Relaxed point defects in Hg3BeSe4 (I-42m)

Each is one defect in a periodic cell, named by the atoms that it adds and removes. Nearby atoms may have rearranged, and its site needn't be the most stable one. Unless it was free, the lattice is the bulk crystal's, which may come from another functional.

One interstitial B atom (BBe8Hg24Se32), relaxed in r2SCAN+rVV10 with the lattice free:
65
Lattice="-11.7441 0.1002 -0.1016 0.1005 -12.017 0.0662 -17.6659 18.1101 11.3328" pbc="T T T"
B -11.645 -4.651 0.023
Be -8.898 -2.807 -0.032
Be -8.622 -9.102 0.074
Hg -10.841 -6.391 0.85
Se -13.214 -3.926 0.912
Se -7.594 -4.253 1.129
Se -7.306 1.586 1.124
Se -13.535 1.745 1.068
Se -4.149 -7.582 1.209
Se -4.192 -1.747 1.246
Se -10.065 -1.422 1.227
Se -9.57 -8.254 1.875
Hg -14.388 -5.842 2.564
Hg -5.943 -3.043 2.844
Hg -14.675 0.027 2.78
Hg -5.787 3.025 2.773
Hg -8.673 0.223 2.908
Hg -12.025 2.833 2.862
Hg -8.44 -5.887 3.003
Hg -11.435 -2.714 3.012
Se -16.186 -4.582 4.193
Se -16.294 1.441 4.324
Se -13.066 4.815 4.282
Se -10.349 -4.639 4.407
Se -7.123 -1.287 4.429
Se -13.055 -1.269 4.451
Se -10.542 1.309 4.463
Se -7.059 4.651 4.47
Be -17.49 6.147 5.514
Be -17.565 0.127 5.602
Be -11.789 6.095 5.603
Hg -20.658 9.233 5.644
Hg -14.635 3.077 5.672
Hg -8.918 3.058 5.656
Hg -14.857 9.068 5.685
Be -11.768 0.008 5.79
Se -18.848 7.51 6.73
Se -18.973 1.397 6.812
Se -22.272 4.889 6.811
Se -16.218 4.904 6.865
Se -13.089 7.423 6.879
Se -16.445 10.835 6.897
Se -22.259 10.907 6.941
Se -13.158 1.295 7.036
Hg -17.923 3.385 8.105
Hg -23.464 3.055 8.342
Hg -20.626 6.353 8.293
Hg -23.671 9.241 8.436
Hg -17.754 9.1 8.52
Hg -14.57 6.103 8.647
Hg -20.379 12.011 8.609
Hg -15.016 12.103 8.749
Se -19.313 4.656 9.927
Se -21.833 13.885 9.898
Se -25.097 4.399 10.01
Se -21.913 7.906 9.974
Se -16.416 14.129 10.047
Se -15.926 7.83 10.103
Se -25.253 10.554 10.117
Se -19.116 10.475 10.256
Be -20.601 15.294 11.106
Hg -23.437 12.217 11.212
Hg -23.371 17.992 11.191
Hg -17.564 6.132 11.319
Be -20.576 9.161 11.26
